Relaxed structures: Al0.9375Ga0.0625N/GaN on AlN(0001)

Each layer is strained to the substrate's lattice, and an alloy is one quasirandom cell.

A superlattice of the two layers (Al23Ga25N48), relaxed in r2SCAN:
96
Lattice="6.204 0 0 -3.102 5.3728 0 0 0 30.7029" pbc="T T T"
N 1.551 0.895 0.659
N 4.653 0.895 0.659
N 0 3.582 0.659
N 3.102 3.582 0.66
Al 0 1.791 1.247
Al 3.102 1.791 1.249
Al -1.551 4.477 1.249
Al 1.551 4.477 1.249
N 0 1.791 3.132
N 3.102 1.791 3.137
N -1.551 4.477 3.137
N 1.551 4.477 3.137
Al 1.55 0.896 3.736
Al 4.654 0.896 3.736
Al 0 3.581 3.736
Al 3.102 3.582 3.74
N 1.549 0.897 5.621
N 4.655 0.897 5.621
N 0 3.58 5.621
N 3.102 3.582 5.629
Al 0 1.791 6.23
Al 3.102 1.788 6.222
Al -1.548 4.479 6.222
Al 1.548 4.479 6.222
N 0 1.791 8.124
N 3.102 1.751 8.104
N -1.516 4.498 8.104
N 1.516 4.498 8.104
Al 1.551 0.896 8.729
Al 4.654 0.896 8.729
Al 0 3.581 8.729
Ga 3.102 3.582 8.736
N 1.551 0.895 10.619
N 4.653 0.895 10.619
N 0 3.582 10.619
N 3.102 3.582 10.679
Al 0 1.791 11.225
Al 3.102 1.784 11.235
Al -1.545 4.481 11.235
Al 1.545 4.481 11.235
N 0 1.791 13.113
N 3.102 1.787 13.12
N -1.548 4.479 13.12
N 1.548 4.479 13.12
Al 1.55 0.896 13.719
Al 4.654 0.896 13.719
Al 0 3.581 13.719
Al 3.102 3.582 13.712
N 1.55 0.896 15.601
N 4.654 0.896 15.601
N 0 3.581 15.601
N 3.102 3.582 15.597
Ga 0 1.791 16.284
Ga 3.102 1.792 16.281
Ga -1.552 4.477 16.281
Ga 1.552 4.477 16.281
N 0 1.791 18.232
N 3.102 1.791 18.231
N -1.551 4.477 18.231
N 1.551 4.477 18.231
Ga 1.551 0.895 18.902
Ga 4.653 0.895 18.902
Ga 0 3.582 18.902
Ga 3.102 3.582 18.902
N 1.551 0.895 20.853
N 4.653 0.895 20.853
N 0 3.582 20.853
N 3.102 3.582 20.853
Ga 0 1.791 21.524
Ga 3.102 1.791 21.524
Ga -1.551 4.477 21.524
Ga 1.551 4.477 21.524
N 0 1.791 23.476
N 3.102 1.791 23.477
N -1.551 4.477 23.477
N 1.551 4.477 23.477
Ga 1.551 0.895 24.149
Ga 4.653 0.895 24.149
Ga 0 3.582 24.149
Ga 3.102 3.582 24.149
N 1.551 0.895 26.102
N 4.653 0.895 26.102
N 0 3.582 26.102
N 3.102 3.582 26.102
Ga 0 1.791 26.775
Ga 3.102 1.791 26.775
Ga -1.551 4.477 26.775
Ga 1.551 4.477 26.775
N 0 1.791 28.728
N 3.102 1.791 28.728
N -1.551 4.477 28.728
N 1.551 4.477 28.728
Ga 1.551 0.895 29.403
Ga 4.653 0.895 29.403
Ga 0 3.582 29.403
Ga 3.102 3.582 29.402

A superlattice of the two layers (Al23Ga25N48), relaxed in r2SCAN:
96
Lattice="6.204 0 0 -3.102 5.3728 0 0 0 30.7029" pbc="T T T"
N 0 1.791 0.649
N 3.102 1.791 0.654
N -1.551 4.477 0.654
N 1.551 4.477 0.654
Al 1.55 0.896 1.242
Al 4.654 0.896 1.242
Al 0 3.58 1.242
Al 3.102 3.582 1.245
N 1.549 0.897 3.128
N 4.655 0.897 3.128
N 0 3.579 3.128
N 3.102 3.582 3.135
Al 0 1.791 3.736
Al 3.102 1.788 3.728
Al -1.548 4.479 3.728
Al 1.548 4.479 3.728
N 0 1.791 5.631
N 3.102 1.751 5.611
N -1.516 4.497 5.611
N 1.516 4.497 5.611
Al 1.55 0.896 6.235
Al 4.654 0.896 6.235
Al 0 3.581 6.235
Ga 3.102 3.582 6.244
N 1.551 0.895 8.126
N 4.653 0.895 8.126
N 0 3.582 8.126
N 3.102 3.582 8.188
Al 0 1.791 8.732
Al 3.102 1.783 8.743
Al -1.544 4.481 8.743
Al 1.544 4.481 8.743
N 0 1.791 10.621
N 3.102 1.788 10.628
N -1.548 4.479 10.628
N 1.548 4.479 10.628
Al 1.55 0.896 11.23
Al 4.654 0.896 11.23
Al 0 3.581 11.23
Al 3.102 3.582 11.224
N 1.55 0.896 13.115
N 4.654 0.896 13.115
N 0 3.581 13.115
N 3.102 3.582 13.113
Al 0 1.791 13.717
Al 3.102 1.791 13.713
Al -1.551 4.477 13.713
Al 1.551 4.477 13.713
N 0 1.791 15.598
N 3.102 1.791 15.597
N -1.551 4.477 15.597
N 1.551 4.477 15.597
Ga 1.551 0.895 16.28
Ga 4.653 0.895 16.28
Ga 0 3.582 16.28
Ga 3.102 3.582 16.28
N 1.551 0.895 18.23
N 4.653 0.895 18.23
N 0 3.582 18.23
N 3.102 3.582 18.23
Ga 0 1.791 18.899
Ga 3.102 1.791 18.9
Ga -1.551 4.477 18.9
Ga 1.551 4.477 18.9
N 0 1.791 20.85
N 3.102 1.791 20.851
N -1.551 4.477 20.851
N 1.551 4.477 20.851
Ga 1.551 0.895 21.521
Ga 4.653 0.895 21.521
Ga 0 3.582 21.521
Ga 3.102 3.582 21.521
N 1.551 0.895 23.473
N 4.653 0.895 23.473
N 0 3.582 23.473
N 3.102 3.582 23.473
Ga 0 1.791 24.144
Ga 3.102 1.791 24.144
Ga -1.551 4.477 24.144
Ga 1.551 4.477 24.144
N 0 1.791 26.097
N 3.102 1.791 26.097
N -1.551 4.477 26.097
N 1.551 4.477 26.097
Ga 1.551 0.895 26.769
Ga 4.653 0.895 26.769
Ga 0 3.582 26.769
Ga 3.102 3.582 26.769
N 1.551 0.895 28.722
N 4.653 0.895 28.722
N 0 3.582 28.722
N 3.102 3.582 28.722
Ga 0 1.791 29.396
Ga 3.102 1.791 29.397
Ga -1.551 4.477 29.397
Ga 1.551 4.477 29.397
